Relaxed crystal structures

KMgH3 (Cmcm), relaxed in r2SCAN:
{"group": "Cmcm", "cell": {"a": 6.343, "b": 14.485, "c": 4.048}, "sites": [["K", "4c", 0, 0.1761, 0.25], ["Mg", "4c", 0, 0.4203, 0.25], ["H", "4c", 0, 0.552, 0.25], ["H", "8g", 0.2368, 0.35, 0.25]]}

KSiH3 (Pnma), relaxed in HSEsol:
{"group": "Pnma", "cell": {"a": 8.71, "b": 5.27, "c": 6.662}, "sites": [["K", "4c", 0.1963, 0.25, 0.1557], ["Si", "4c", 0.0303, 0.25, 0.6537], ["H", "4c", 0.1955, 0.25, 0.5719], ["H", "8d", 0.0646, 0.0385, 0.8089]]}

KGeH3 (Pnma), relaxed in r2SCAN:
{"group": "Pnma", "cell": {"a": 8.797, "b": 5.469, "c": 6.88}, "sites": [["K", "4c", 0.1948, 0.25, 0.1557], ["Ge", "4c", 0.0285, 0.25, 0.6578], ["H", "4c", 0.198, 0.25, 0.5722], ["H", "8d", 0.0709, 0.0394, 0.8125]]}

KZnH3 (Pnma), relaxed in r2SCAN:
{"group": "Pnma", "cell": {"a": 4.677, "b": 5.574, "c": 11.912}, "sites": [["K", "4c", 0.2596, 0.25, 0.106], ["Zn", "4c", 0.6925, 0.25, 0.6748], ["H", "4c", 0.8252, 0.25, 0.8053], ["H", "8d", 0.7471, 0.0032, 0.6091]]}

KZnH2F (Pnma), relaxed in r2SCAN:
{"group": "Pnma", "cell": {"a": 4.905, "b": 5.365, "c": 12.267}, "sites": [["K", "4c", 0.2756, 0.25, 0.1167], ["Zn", "4c", 0.6901, 0.25, 0.6537], ["F", "4c", 0.7669, 0.25, 0.815], ["H", "8d", 0.7302, 0.9783, 0.6086]]}

KGeH3 (Pnma), relaxed in r2SCAN:
{"group": "Pnma", "cell": {"a": 8.894, "b": 5.429, "c": 6.934}, "sites": [["K", "4c", 0.1838, 0.25, 0.1568], ["Ge", "4c", 0.055, 0.25, 0.6526], ["H", "4c", 0.8785, 0.25, 0.6947], ["H", "8d", 0.0837, 0.0373, 0.8101]]}

KBeCl2F (Pnma), relaxed in r2SCAN:
{"group": "Pnma", "cell": {"a": 4.804, "b": 7.24, "c": 14.18}, "sites": [["K", "4c", 0.2497, 0.25, 0.078], ["Be", "4c", 0.6768, 0.25, 0.6904], ["F", "4c", 0.8661, 0.25, 0.7789], ["Cl", "8d", 0.7507, 0.0183, 0.6133]]}

KBeHCl2 (Pnma), relaxed in r2SCAN:
{"group": "Pnma", "cell": {"a": 4.482, "b": 7.435, "c": 13.931}, "sites": [["K", "4c", 0.2484, 0.25, 0.0754], ["Be", "4c", 0.6768, 0.25, 0.6972], ["H", "4c", 0.8574, 0.25, 0.7824], ["Cl", "8d", 0.7524, 0.0244, 0.6197]]}

KSiH3 (P21/m), relaxed in r2SCAN:
{"group": "P2_1/m", "cell": {"a": 4.761, "b": 5.271, "c": 6.82, "beta": 109.83}, "sites": [["K", "2e", 0.3866, 0.25, 0.7496], ["Si", "2e", 0.0709, 0.25, 0.1815], ["H", "2e", 0.3822, 0.25, 0.1627], ["H", "4f", 0.1485, 0.0369, 0.3465]]}
